Relaxed point defects in HfZr2Al12C12 (P-31m)

Each is one defect in a periodic cell, named by the atoms that it adds and removes. Nearby atoms may have rearranged, and its site needn't be the most stable one. Unless it was free, the lattice is the bulk crystal's, which may come from another functional.

One C vacancy (Al36C35Hf3Zr6, charge +2), loosely relaxed in r2SCAN:
80
Lattice="8.6819 5.0125 0 0 10.025 0 0 0 10.951" pbc="T T T"
Zr 2.899 1.679 0.013
Hf 2.897 5.009 0.002
Hf 8.67 5.019 0.022
Zr 2.906 8.335 0.025
Hf 5.802 10.027 0.002
Zr 5.787 13.363 0.005
C 1.932 3.353 1.38
C 4.813 5.015 1.363
C 1.926 6.679 1.375
C 7.726 6.68 1.379
C 4.837 8.379 1.378
C 7.707 10.035 1.356
C 4.832 11.676 1.378
C 7.729 13.38 1.377
C 1.919 10.026 1.454
Al 0.941 1.709 2.296
Al 3.859 3.346 2.305
Al 0.957 5.006 2.303
Al 6.744 5.015 2.306
Al 3.863 6.674 2.303
Al 0.942 8.315 2.298
Al 6.76 8.358 2.303
Al 3.901 10.022 2.3
Al 6.755 11.696 2.303
C 3.864 3.349 4.228
C 0.963 5.013 4.234
C 6.748 5.016 4.229
C 3.863 6.682 4.227
C 6.756 8.359 4.233
Al 1.928 10.026 4.204
C 6.755 11.698 4.234
C 0.965 1.673 4.264
C 0.967 8.356 4.264
C 3.857 10.025 4.268
Al 7.691 13.375 4.55
Al 1.948 3.359 4.552
Al 4.823 5.013 4.551
Al 1.948 6.663 4.55
Al 7.691 6.679 4.556
Al 4.832 8.328 4.555
Al 7.716 10.025 4.562
Al 4.83 11.721 4.551
Al 0.932 1.723 6.334
Al 0.932 8.3 6.337
Al 3.922 10.023 6.343
Al 3.866 3.355 6.381
Al 0.954 5.013 6.385
Al 6.739 5.016 6.38
Al 3.866 6.673 6.385
Al 6.753 8.358 6.39
Al 6.758 11.685 6.385
C 1.943 3.325 6.723
C 4.822 5.012 6.73
C 1.942 6.694 6.729
C 7.721 6.667 6.719
C 4.806 8.347 6.726
C 7.715 10.019 6.721
C 4.803 11.701 6.729
C 7.717 13.384 6.727
Al 7.714 10.026 8.642
Al 1.936 3.331 8.654
Al 4.826 5.009 8.654
Al 1.935 6.69 8.659
Al 7.718 6.67 8.652
Al 4.814 8.351 8.656
Al 1.932 10.022 8.684
Al 4.817 11.696 8.658
Al 7.719 13.371 8.658
C 0.961 1.638 9.568
C 3.847 3.34 9.603
C 0.976 5.002 9.593
C 6.768 5.002 9.603
C 3.845 6.664 9.602
C 0.963 8.376 9.58
C 6.745 8.357 9.588
C 3.853 10.018 9.575
C 6.742 11.677 9.585
Zr 5.784 6.687 10.949
Zr 8.676 8.367 10.93
Zr 8.678 11.689 10.94

One Hf vacancy (Al36C36Hf2Zr6, charge -4), loosely relaxed in r2SCAN:
80
Lattice="8.6819 5.0125 0 0 10.025 0 0 0 10.951" pbc="T T T"
Zr 5.85 6.651 0.006
Zr 8.672 8.271 0.01
Zr 2.825 11.646 0.007
Hf 5.791 10.033 0.062
C 1.934 3.357 1.352
C 4.814 5.02 1.357
C 1.933 6.685 1.362
C 7.669 6.77 1.434
C 4.837 8.381 1.398
C 2.022 10.028 1.433
C 7.689 10.029 1.397
C 4.838 11.675 1.392
C 7.672 13.292 1.444
Al 0.907 1.574 2.241
Al 6.869 5.01 2.234
Al 0.903 8.454 2.232
Al 3.87 3.323 2.265
Al 0.938 5.018 2.265
Al 3.865 6.704 2.267
Al 6.744 8.366 2.319
Al 3.866 10.021 2.316
Al 6.752 11.695 2.315
C 0.961 1.668 4.209
C 3.862 3.338 4.207
C 0.958 5.015 4.208
C 6.76 5.016 4.206
C 3.863 6.692 4.209
C 0.962 8.364 4.205
C 6.75 8.364 4.266
C 3.865 10.028 4.262
C 6.748 11.692 4.263
Al 1.923 3.334 4.53
Al 4.832 5.013 4.527
Al 1.923 6.692 4.527
Al 7.716 13.366 4.546
Al 7.715 6.684 4.556
Al 4.825 8.359 4.58
Al 1.928 10.025 4.552
Al 7.71 10.025 4.579
Al 4.825 11.69 4.579
Al 0.962 1.671 6.405
Al 3.854 3.347 6.371
Al 0.969 5.013 6.371
Al 6.75 5.012 6.399
Al 3.854 6.678 6.37
Al 6.756 8.345 6.424
Al 0.963 8.353 6.396
Al 3.846 10.024 6.424
Al 6.756 11.704 6.42
C 1.93 3.346 6.688
C 4.813 5.009 6.688
C 1.929 6.674 6.685
C 7.717 6.673 6.747
C 4.816 8.345 6.741
C 1.918 10.021 6.745
C 7.721 10.022 6.742
C 4.816 11.699 6.743
C 7.718 13.369 6.742
Al 1.927 3.343 8.636
Al 4.813 5.016 8.634
Al 1.935 6.672 8.631
Al 7.777 6.582 8.72
Al 4.814 8.333 8.683
Al 1.811 10.028 8.717
Al 7.741 10.019 8.684
Al 4.809 11.714 8.685
Al 7.771 13.464 8.711
C 1.008 1.746 9.508
C 6.657 5.01 9.519
C 1.01 8.267 9.517
C 3.841 3.362 9.559
C 0.99 5.009 9.554
C 3.842 6.657 9.552
C 6.746 8.353 9.587
C 3.865 10.016 9.593
C 6.745 11.68 9.596
Zr 5.856 3.387 10.943
Hf 2.889 5.005 10.887
Zr 0.004 6.768 10.94
Zr 2.829 8.388 10.944

One Zr vacancy (Al36C36Hf3Zr5, charge -4), relaxed in r2SCAN:
80
Lattice="8.6819 5.0125 0 0 10.025 0 0 0 10.951" pbc="T T T"
Hf 2.82 4.966 0.004
Hf 5.854 9.997 0.004
Zr 8.678 11.603 0.009
Zr 5.791 3.353 0.063
C 2.025 3.357 1.423
C 4.821 5.003 1.388
C 7.681 6.603 1.433
C 1.936 6.678 1.354
C 4.841 8.373 1.357
C 1.913 10.043 1.36
C 7.66 10.111 1.423
C 4.838 11.702 1.395
C 7.709 13.382 1.394
Al 0.904 1.779 2.227
Al 0.908 4.914 2.234
Al 6.873 8.357 2.23
Al 3.86 3.338 2.314
Al 6.756 5.016 2.313
Al 3.875 6.665 2.263
Al 0.939 8.363 2.265
Al 3.867 10.044 2.265
Al 6.748 11.704 2.317
C 0.964 1.684 4.202
C 0.962 5.011 4.205
C 3.864 6.682 4.207
C 0.961 8.358 4.207
C 6.763 8.359 4.205
C 3.864 10.035 4.208
C 3.868 3.346 4.26
C 6.751 5.012 4.26
C 6.752 11.707 4.263
Al 1.924 6.676 4.528
Al 7.719 6.686 4.548
Al 4.835 8.356 4.525
Al 1.924 10.037 4.524
Al 1.93 3.344 4.551
Al 4.827 5.009 4.577
Al 7.718 10.027 4.555
Al 4.828 11.702 4.579
Al 7.712 13.369 4.578
Al 0.965 1.672 6.394
Al 3.848 3.342 6.424
Al 0.965 5.013 6.402
Al 6.759 5.024 6.422
Al 3.855 6.69 6.371
Al 0.972 8.356 6.37
Al 6.753 8.355 6.398
Al 3.856 10.021 6.37
Al 6.76 11.687 6.424
C 1.92 3.339 6.745
C 4.819 5.017 6.741
C 1.931 6.689 6.689
C 7.72 6.689 6.744
C 4.815 8.352 6.689
C 1.932 10.018 6.686
C 7.721 10.016 6.747
C 4.819 11.689 6.741
C 7.723 13.365 6.74
Al 1.926 6.682 8.636
Al 4.821 8.361 8.635
Al 1.935 10.021 8.632
Al 1.808 3.343 8.72
Al 4.81 5.035 8.684
Al 7.777 6.784 8.715
Al 7.778 9.922 8.723
Al 4.819 11.679 8.683
Al 7.745 13.361 8.683
C 1.005 1.578 9.526
C 1.019 5.086 9.517
C 6.656 8.363 9.528
C 3.844 3.348 9.592
C 6.767 5.01 9.594
C 3.844 6.685 9.56
C 0.974 8.363 9.556
C 3.863 10.013 9.554
C 6.752 11.672 9.585
Hf 0.004 0.087 10.941
Zr 2.824 1.711 10.944
Zr 5.873 6.736 10.944
Zr 2.891 8.346 10.885

One Al vacancy (Al35C36Hf3Zr6, charge -2, atomic moments summing to 0.5 μB), loosely relaxed in r2SCAN:
80
Lattice="8.6819 5.0125 0 0 10.025 0 0 0 10.951" pbc="T T T"
Hf 2.879 5.024 0.014
Zr 0 6.679 0.009
Zr 5.789 6.703 0.03
Zr 8.679 8.36 0.04
Hf 5.799 10.036 0.043
Zr 5.798 13.366 0.017
C 1.914 10.027 1.317
C 1.94 3.369 1.376
C 4.813 5.023 1.36
C 1.939 6.663 1.386
C 7.712 6.688 1.384
C 4.843 8.368 1.385
C 7.702 10.028 1.428
C 4.837 11.696 1.373
C 7.709 13.385 1.38
Al 0.971 1.664 2.255
Al 3.841 3.317 2.29
Al 0.971 5.014 2.319
Al 6.785 5.015 2.293
Al 3.838 6.715 2.288
Al 0.964 8.354 2.253
Al 6.75 8.353 2.322
Al 3.846 10.024 2.257
Al 6.749 11.708 2.316
C 0.966 1.676 4.196
C 3.859 3.343 4.232
C 0.966 5.014 4.249
C 6.755 5.019 4.234
C 3.86 6.691 4.23
C 0.961 8.349 4.19
C 3.864 10.029 4.195
C 6.752 11.701 4.246
C 6.754 8.356 4.25
Al 1.927 10.018 4.465
Al 1.924 3.334 4.568
Al 4.823 5.015 4.554
Al 1.926 6.689 4.561
Al 7.729 6.685 4.57
Al 4.82 8.363 4.567
Al 7.717 10.026 4.567
Al 4.818 11.691 4.564
Al 7.723 13.369 4.559
Al 0.972 1.656 6.446
Al 3.857 3.341 6.401
Al 0.963 5.015 6.391
Al 6.756 5.014 6.398
Al 3.856 6.688 6.396
Al 0.971 8.369 6.415
Al 6.752 8.358 6.391
Al 3.842 10.026 6.431
Al 6.753 11.695 6.388
C 1.927 10.025 6.564
C 1.923 3.339 6.73
C 4.822 5.011 6.722
C 1.924 6.684 6.728
C 7.716 6.685 6.731
C 4.821 8.355 6.73
C 7.716 10.024 6.734
C 4.822 11.69 6.732
C 7.719 13.362 6.726
Al 1.895 3.339 8.663
Al 4.827 5.016 8.652
Al 1.9 6.698 8.66
Al 7.728 6.712 8.667
Al 4.844 8.382 8.666
Al 7.715 10.018 8.666
Al 4.839 11.664 8.666
Al 7.74 13.347 8.659
C 3.846 3.349 9.574
C 0.98 5.01 9.59
C 6.767 5.006 9.572
C 3.849 6.671 9.568
C 6.747 8.357 9.584
C 6.749 11.683 9.585
C 0.89 1.765 9.655
C 0.896 8.255 9.656
C 4.004 10.016 9.666
Zr 2.868 8.413 10.786
Hf 0.066 10.039 10.792
Zr 2.867 11.659 10.799

One interstitial C atom (Al36C37Hf3Zr6, charge +2), loosely relaxed in r2SCAN:
82
Lattice="8.6819 5.0125 0 0 10.025 0 0 0 10.951" pbc="T T T"
Zr 5.784 6.681 0.012
C 1.946 3.338 1.305
C 1.919 10.002 1.311
C 4.84 11.669 1.309
C 4.807 4.988 1.429
C 1.947 6.658 1.378
C 7.744 6.658 1.409
C 4.827 8.367 1.414
C 7.713 10.017 1.354
C 7.731 13.373 1.383
Al 3.846 3.303 2.148
Al 3.838 10.044 2.149
Al 0.998 1.657 2.15
Al 0.964 5.011 2.277
Al 6.757 5 2.292
Al 3.844 6.682 2.292
Al 0.96 8.35 2.283
Al 6.757 8.365 2.284
Al 6.749 11.7 2.273
C 2.902 1.68 4.047
C 1.375 1.67 4.118
C 3.659 2.995 4.116
C 3.654 10.379 4.107
C 0.942 5.05 4.214
C 6.759 4.997 4.236
C 3.838 6.685 4.236
C 0.947 8.319 4.224
C 6.768 8.38 4.229
C 6.796 11.697 4.214
Al 4.828 5.023 4.595
Al 1.906 6.679 4.58
Al 7.684 6.684 4.595
Al 4.838 8.332 4.595
Al 7.731 10.048 4.583
Al 7.728 13.346 4.576
Al 1.841 3.491 4.715
Al 1.849 9.878 4.708
Al 4.997 11.691 4.714
Al 6.761 4.991 6.395
Al 3.837 6.68 6.393
Al 6.761 8.374 6.402
Al 0.936 5.064 6.512
Al 0.934 8.303 6.483
Al 6.811 11.695 6.501
Al 0.978 1.668 6.653
Al 3.848 3.327 6.678
C 1.911 3.36 6.731
C 4.815 4.994 6.675
C 1.936 6.682 6.744
C 7.725 6.681 6.672
C 4.812 8.363 6.671
C 1.912 9.997 6.73
Al 3.849 10.039 6.672
C 7.714 10.015 6.74
C 4.85 11.692 6.728
C 7.713 13.369 6.744
Al 1.9 3.379 8.682
Al 4.837 5.034 8.656
Al 1.937 6.685 8.674
Al 7.69 6.687 8.653
Al 4.833 8.33 8.656
Al 1.908 9.989 8.683
Al 7.714 10.015 8.67
Al 4.872 11.69 8.677
Al 7.715 13.369 8.675
C 0.94 1.671 9.476
C 3.849 3.361 9.458
C 0.966 5.026 9.537
C 3.859 6.676 9.548
C 6.731 8.363 9.546
C 3.873 10.025 9.471
C 6.743 11.686 9.537
C 6.752 5.03 9.559
C 0.946 8.374 9.56
Zr 2.892 1.684 10.856
Hf 2.881 5.029 10.942
Zr 2.875 8.329 10.936
Zr 8.673 8.37 10.941
Hf 5.811 10.035 10.936
Zr 8.679 11.698 10.947
Zr 5.799 13.364 10.927
Hf 8.667 15.01 10.929

One interstitial C atom (Al36C37Hf3Zr6, charge +4), loosely relaxed in r2SCAN:
82
Lattice="8.6819 5.0125 0 0 10.025 0 0 0 10.951" pbc="T T T"
Zr 0.019 3.327 0.027
Hf 2.87 4.985 0.047
Zr 0.032 6.631 0.051
C 4.835 8.368 1.325
C 1.946 10.013 1.329
C 4.86 11.697 1.32
C 1.994 3.35 1.36
C 4.884 5.011 1.38
C 1.953 6.66 1.378
C 7.708 10.06 1.35
C 7.725 13.429 1.385
C 7.765 6.709 1.586
Al 1.193 1.655 2.239
Al 6.768 5.006 2.244
Al 6.654 8.523 2.242
Al 3.928 3.34 2.303
Al 0.986 5.007 2.319
Al 3.879 6.657 2.32
Al 0.968 8.342 2.32
Al 3.877 10.027 2.279
Al 6.758 11.742 2.303
Al 7.912 6.975 3.782
C 1.079 1.697 4.168
C 3.944 3.364 4.237
C 0.995 5.023 4.229
C 3.897 6.676 4.245
C 0.977 8.359 4.246
C 6.754 8.442 4.169
C 3.887 10.033 4.203
C 6.768 11.757 4.237
C 6.89 5.2 4.356
Al 2 3.387 4.525
Al 4.811 8.358 4.529
Al 1.973 9.995 4.529
Al 7.758 10.085 4.524
Al 1.954 6.682 4.56
Al 4.847 11.693 4.577
Al 4.798 5.027 4.706
Al 7.781 13.328 4.706
C 7.249 5.835 5.472
Al 1.028 1.635 6.239
Al 6.725 8.374 6.24
Al 3.826 3.277 6.422
Al 0.979 4.994 6.371
Al 3.851 6.692 6.416
Al 1.014 8.332 6.416
Al 3.871 10.006 6.386
Al 6.748 11.615 6.419
C 7.615 6.476 6.584
C 1.881 3.297 6.711
C 1.937 6.656 6.744
C 4.847 8.328 6.7
C 7.739 9.944 6.707
C 1.931 10.012 6.7
C 4.829 11.667 6.72
C 4.751 4.967 6.778
C 7.753 13.257 6.775
Al 6.6 4.701 7.171
Al 1.895 3.316 8.645
Al 4.857 8.347 8.626
Al 1.944 10.031 8.624
Al 7.754 9.966 8.641
Al 4.841 11.679 8.63
Al 4.629 5.014 8.704
Al 1.942 6.664 8.668
Al 7.736 6.672 8.705
Al 7.848 13.173 8.703
C 6.757 4.958 9.359
C 0.923 1.636 9.564
C 3.829 3.338 9.594
C 0.985 4.98 9.628
C 3.856 6.665 9.618
C 0.986 8.346 9.616
C 6.787 8.297 9.561
C 3.89 10.014 9.571
C 6.778 11.631 9.587
Zr 5.734 6.721 10.948
Zr 2.911 8.34 10.948
Hf 0.098 9.964 10.948
Hf 5.798 10.066 10.897
Zr 2.954 11.697 10.899
Zr 5.809 13.357 10.92

One interstitial C atom (Al36C37Hf3Zr6, charge -2), loosely relaxed in r2SCAN:
82
Lattice="8.6819 5.0125 0 0 10.025 0 0 0 10.951" pbc="T T T"
Zr 2.897 1.698 0.024
Zr 0.055 3.327 0.041
Zr 5.831 6.672 0.013
Zr 2.899 8.371 0.02
Hf 5.795 10 0
C 2.16 3.718 1.187
C 4.859 5.024 1.381
C 7.681 6.572 1.416
C 1.952 6.706 1.379
C 4.853 8.372 1.382
C 1.885 9.909 1.41
C 7.743 9.998 1.389
C 4.827 11.686 1.394
C 7.727 13.337 1.371
C 1.63 2.691 1.797
Al 4.014 3.393 2.293
Al 6.72 4.978 2.289
Al 0.965 5.161 2.294
Al 3.881 6.689 2.295
Al 0.982 8.294 2.293
Al 6.786 8.314 2.308
Al 3.831 10.021 2.307
Al 6.762 11.685 2.291
Al 0.74 1.245 2.483
C 3.849 3.326 4.204
C 0.986 4.98 4.204
C 6.746 4.983 4.231
C 3.876 6.68 4.229
C 0.971 8.317 4.234
C 6.767 8.336 4.239
C 3.862 10.014 4.238
C 6.763 11.679 4.223
C 0.919 1.567 4.357
Al 1.904 3.26 4.505
Al 4.817 4.998 4.576
Al 1.952 6.654 4.58
Al 7.681 6.655 4.627
Al 4.839 8.348 4.568
Al 1.951 9.964 4.628
Al 7.733 10.003 4.555
Al 4.829 11.68 4.557
Al 7.726 13.345 4.562
Al 0.957 1.619 6.415
Al 3.849 3.322 6.388
Al 0.988 4.974 6.391
Al 6.752 4.978 6.407
Al 3.879 6.679 6.406
Al 0.97 8.316 6.409
Al 6.764 8.349 6.411
Al 3.883 10.013 6.41
Al 6.762 11.672 6.387
C 1.927 3.295 6.713
C 4.824 4.99 6.702
C 1.946 6.651 6.704
C 4.842 8.345 6.723
C 1.954 9.975 6.748
C 7.738 10.007 6.71
C 4.836 11.684 6.71
C 7.725 13.339 6.72
C 7.7 6.657 6.752
Al 4.857 5.018 8.629
Al 1.951 6.694 8.632
Al 7.755 10.013 8.649
Al 4.835 11.695 8.647
Al 7.745 13.359 8.644
Al 1.957 3.347 8.651
Al 7.732 6.695 8.675
Al 4.844 8.348 8.661
Al 1.975 10.016 8.669
C 3.912 3.366 9.501
C 0.995 5.047 9.503
C 3.903 6.712 9.5
C 0.988 1.665 9.575
C 6.795 5.011 9.559
C 0.982 8.366 9.553
C 6.777 8.383 9.573
C 3.91 10.032 9.566
C 6.767 11.68 9.56
Hf 2.957 5.094 10.845
Zr 0.021 6.669 10.915
Hf 0.013 10.007 10.949
Zr 5.794 13.357 10.901

One interstitial Hf atom (Al36C36Hf4Zr6, charge +2), loosely relaxed in r2SCAN:
82
Lattice="8.6819 5.0125 0 0 10.025 0 0 0 10.951" pbc="T T T"
Hf 2.853 5.012 0.003
C 1.738 10.01 1.224
C 1.874 3.356 1.296
C 4.751 5.026 1.346
C 7.664 6.623 1.307
C 1.876 6.672 1.318
C 4.754 8.365 1.337
C 7.641 10.022 1.349
C 4.792 11.709 1.344
C 7.7 13.42 1.336
Al 6.795 11.868 2.141
Al 0.902 1.677 2.223
Al 3.824 3.35 2.244
Al 6.799 8.185 2.152
Al 0.904 8.347 2.231
Hf 3.607 10.051 2.212
Al 0.921 5.015 2.256
Al 6.696 5.002 2.256
Al 3.805 6.689 2.252
Al 5.851 10.033 3.485
C 6.719 8.433 4.135
C 6.72 11.627 4.13
C 0.968 1.678 4.166
C 3.824 3.377 4.184
C 1.009 5.014 4.189
C 6.726 5.017 4.192
C 3.826 6.664 4.19
C 0.964 8.357 4.176
C 3.994 10.031 4.285
Al 1.926 3.345 4.534
Al 4.792 5.017 4.529
Al 1.923 6.684 4.533
Al 7.706 6.683 4.534
Al 7.705 13.365 4.531
Al 1.888 10.024 4.605
Al 4.776 8.202 4.694
Al 7.89 10.026 4.696
Al 4.774 11.861 4.694
Al 6.726 5.013 6.339
Al 0.95 1.681 6.375
Al 3.818 3.388 6.446
Al 1.013 5.013 6.436
Al 3.817 6.642 6.435
Al 0.948 8.344 6.365
Al 3.88 10.025 6.438
Al 6.747 8.354 6.5
Al 6.747 11.696 6.5
C 1.909 3.33 6.69
C 4.814 5.013 6.697
C 1.91 6.691 6.694
C 7.701 6.683 6.658
C 4.813 8.319 6.708
C 1.927 10.022 6.654
C 7.73 10.021 6.696
C 4.812 11.726 6.701
C 7.7 13.363 6.656
Al 1.886 3.365 8.606
Al 4.791 5.013 8.617
Al 1.872 6.662 8.611
Al 7.683 6.686 8.603
Al 4.798 8.354 8.634
Al 1.892 10.03 8.587
Al 7.697 10.026 8.632
Al 4.788 11.691 8.622
Al 7.677 13.374 8.597
C 0.924 1.672 9.5
C 3.817 3.348 9.493
C 0.936 5.013 9.497
C 6.718 5.012 9.509
C 3.812 6.673 9.528
C 0.911 8.357 9.502
C 6.719 8.37 9.503
C 3.833 10.025 9.489
C 6.71 11.681 9.48
Zr 2.815 1.719 10.798
Zr 2.808 8.303 10.791
Zr 5.726 3.345 10.859
Hf 8.59 5.004 10.876
Zr 5.727 6.646 10.883
Zr 8.649 8.371 10.875
Hf 5.775 10.028 10.914
Zr 8.645 11.685 10.882

One interstitial Zr atom (Al36C36Hf3Zr7, charge +2), loosely relaxed in r2SCAN:
82
Lattice="8.6819 5.0125 0 0 10.025 0 0 0 10.951" pbc="T T T"
Hf 2.852 5.012 0.004
C 1.716 10.009 1.204
C 1.871 3.356 1.294
C 4.749 5.027 1.345
C 7.662 6.624 1.305
C 1.872 6.674 1.315
C 4.758 8.353 1.327
C 4.801 11.728 1.333
C 7.696 13.421 1.332
C 7.637 10.022 1.352
Al 6.793 11.875 2.142
Al 0.892 1.679 2.217
Al 3.828 3.352 2.243
Al 6.797 8.179 2.154
Al 0.896 8.349 2.226
Zr 3.584 10.062 2.23
Al 0.92 5.015 2.255
Al 6.695 5.003 2.254
Al 3.806 6.69 2.25
Al 5.854 10.031 3.482
C 6.722 8.432 4.135
C 6.723 11.626 4.129
C 0.975 1.673 4.161
C 3.828 3.374 4.184
C 1.011 5.014 4.189
C 6.729 5.016 4.19
C 3.828 6.664 4.189
C 0.969 8.359 4.173
C 4.003 10.029 4.312
Al 1.929 3.342 4.531
Al 4.794 5.017 4.529
Al 1.926 6.685 4.531
Al 7.71 6.682 4.533
Al 7.708 13.365 4.532
Al 1.889 10.023 4.622
Al 4.781 8.201 4.698
Al 7.89 10.026 4.695
Al 4.781 11.86 4.699
Al 6.727 5.012 6.339
Al 0.952 1.683 6.382
Al 3.821 3.388 6.445
Al 1.014 5.013 6.429
Al 3.819 6.642 6.436
Al 0.949 8.342 6.372
Al 3.886 10.024 6.443
Al 6.75 8.354 6.502
Al 6.75 11.695 6.503
C 1.911 3.33 6.689
C 4.816 5.013 6.695
C 1.912 6.69 6.692
C 7.704 6.682 6.655
C 4.817 8.317 6.714
C 1.928 10.022 6.66
C 7.732 10.021 6.696
C 4.815 11.727 6.706
C 7.702 13.363 6.654
Al 1.885 3.369 8.604
Al 4.789 5.014 8.615
Al 1.872 6.66 8.609
Al 7.681 6.686 8.6
Al 4.799 8.356 8.638
Al 1.892 10.029 8.591
Al 7.694 10.026 8.633
Al 4.791 11.689 8.626
Al 7.676 13.372 8.595
C 0.922 1.675 9.499
C 3.815 3.349 9.493
C 0.934 5.013 9.498
C 6.716 5.011 9.504
C 3.81 6.673 9.525
C 0.909 8.353 9.498
C 6.72 8.369 9.503
C 3.831 10.025 9.495
C 6.711 11.68 9.48
Zr 2.814 1.719 10.795
Zr 2.806 8.302 10.792
Zr 5.724 3.344 10.858
Hf 8.585 5.005 10.868
Zr 5.724 6.65 10.884
Zr 8.645 8.371 10.869
Hf 5.767 10.026 10.93
Zr 8.643 11.685 10.878

One interstitial Al atom (Al37C36Hf3Zr6, charge +3), loosely relaxed in r2SCAN:
82
Lattice="8.6819 5.0125 0 0 10.025 0 0 0 10.951" pbc="T T T"
Hf 5.787 10.028 0.04
Hf 0 0.002 0.07
C 4.773 5.015 1.347
C 1.956 6.643 1.347
C 7.714 10.031 1.347
C 1.956 3.394 1.355
C 7.736 6.663 1.398
C 4.829 8.368 1.351
C 1.898 10.036 1.402
C 4.829 11.695 1.351
C 7.733 13.397 1.393
Al 1.068 1.852 2.215
Al 6.545 5.019 2.22
Al 1.076 8.179 2.217
Al 3.854 3.343 2.302
Al 0.966 5.01 2.304
Al 3.86 6.686 2.299
Al 6.754 8.351 2.311
Al 3.851 10.025 2.313
Al 6.754 11.698 2.314
Al 0.006 10.027 3.444
C 0.917 1.587 4.171
C 3.865 3.336 4.232
C 0.958 5.014 4.234
C 6.857 5.015 4.172
C 3.867 6.695 4.229
C 0.918 8.441 4.17
C 6.735 8.391 4.239
C 3.901 10.027 4.241
C 6.738 11.667 4.241
Al 1.926 3.332 4.582
Al 4.831 5.011 4.58
Al 1.926 6.689 4.583
Al 4.829 8.361 4.577
Al 7.711 10.026 4.58
Al 4.829 11.69 4.58
Al 7.643 6.811 4.719
Al 2.078 10.021 4.718
Al 7.65 13.242 4.719
Al 3.859 3.337 6.385
Al 0.962 5.009 6.387
Al 3.861 6.685 6.388
Al 0.961 1.664 6.502
Al 6.759 5.012 6.505
Al 0.963 8.356 6.508
Al 6.728 8.398 6.468
Al 3.911 10.025 6.468
Al 6.729 11.653 6.469
C 1.923 3.328 6.701
C 4.831 5.008 6.7
C 1.925 6.686 6.701
C 7.705 6.697 6.739
C 4.817 8.341 6.745
C 1.948 10.02 6.738
C 7.727 10.022 6.745
C 4.817 11.701 6.746
C 7.708 13.348 6.74
Al 1.928 3.334 8.636
Al 4.829 5.009 8.637
Al 1.928 6.677 8.637
Al 7.723 6.677 8.673
Al 4.823 8.35 8.658
Al 1.923 10.024 8.672
Al 7.725 10.027 8.66
Al 4.825 11.703 8.661
Al 7.719 13.368 8.677
C 0.959 1.651 9.568
C 3.848 3.35 9.579
C 0.979 4.999 9.581
C 6.762 5.009 9.571
C 3.85 6.663 9.581
C 0.961 8.356 9.567
C 6.748 8.354 9.592
C 3.862 10.02 9.596
C 6.746 11.683 9.59
Hf 2.898 5.008 10.929
Zr 5.781 6.705 10.908
Zr 2.913 8.347 10.905
Zr 8.672 8.371 10.913
Zr 2.916 11.695 10.912
Zr 8.673 11.685 10.926
Zr 5.781 13.351 10.928

C in place of one Hf atom (Al36C37Hf2Zr6, charge -2), loosely relaxed in r2SCAN:
81
Lattice="8.6819 5.0125 0 0 10.025 0 0 0 10.951" pbc="T T T"
Zr 0.013 6.746 0.045
Hf 5.801 10.018 0.033
Zr 0.021 3.289 0.073
Zr 5.803 6.741 0.16
Zr 5.755 13.258 0.232
C 1.934 3.351 1.388
C 4.823 5.01 1.392
C 1.936 6.68 1.386
C 7.675 6.755 1.441
C 4.869 8.353 1.383
C 2.027 10.006 1.436
C 7.708 10.024 1.411
C 4.843 11.642 1.417
C 7.659 13.288 1.464
Al 0.931 1.556 2.258
Al 3.81 3.32 2.324
Al 0.956 5.021 2.304
Al 6.871 5.006 2.279
Al 3.835 6.693 2.304
Al 0.917 8.449 2.258
Al 6.779 8.381 2.348
Al 3.86 10.005 2.321
Al 6.79 11.651 2.368
C 0.988 1.671 4.214
C 3.879 3.338 4.238
C 0.972 5.019 4.229
C 6.783 5.024 4.238
C 3.878 6.687 4.23
C 0.975 8.359 4.22
C 6.759 8.377 4.269
C 3.879 10.021 4.258
C 6.758 11.691 4.288
Al 1.936 3.346 4.542
Al 4.857 5.011 4.544
Al 1.937 6.69 4.547
Al 1.947 10.018 4.542
Al 7.738 6.701 4.56
Al 4.833 8.359 4.587
Al 7.733 10.031 4.593
Al 4.832 11.679 4.589
Al 7.73 13.366 4.568
Al 1.013 1.673 6.349
Al 3.872 3.337 6.364
Al 0.985 5.016 6.379
Al 6.784 5.031 6.412
Al 3.872 6.679 6.379
Al 0.99 8.354 6.382
Al 6.755 8.374 6.389
Al 3.855 10.018 6.443
Al 6.755 11.696 6.409
C 1.951 3.354 6.698
C 4.839 5.004 6.715
C 1.949 6.673 6.699
C 7.755 6.721 6.687
C 4.831 8.343 6.745
C 1.927 10.022 6.75
C 7.734 13.361 6.732
C 7.738 10.03 6.756
C 4.825 11.693 6.752
Al 1.981 3.379 8.644
Al 4.601 4.952 8.619
Al 1.954 6.664 8.637
Al 8.034 6.98 8.567
Al 7.878 13.218 8.64
Al 4.844 8.307 8.682
Al 1.799 10.045 8.709
Al 7.761 10.039 8.694
Al 4.817 11.722 8.691
C 7.432 5.275 9.236
C 1.105 1.826 9.523
C 1.033 8.253 9.53
C 3.82 3.351 9.6
C 6.361 4.734 9.588
C 1.002 5.027 9.585
C 3.879 6.635 9.579
C 6.784 8.356 9.592
C 3.883 10.005 9.614
C 6.759 11.685 9.613
Zr 2.809 1.633 10.925
Hf 2.88 5.011 10.931
Zr 2.807 8.411 10.933
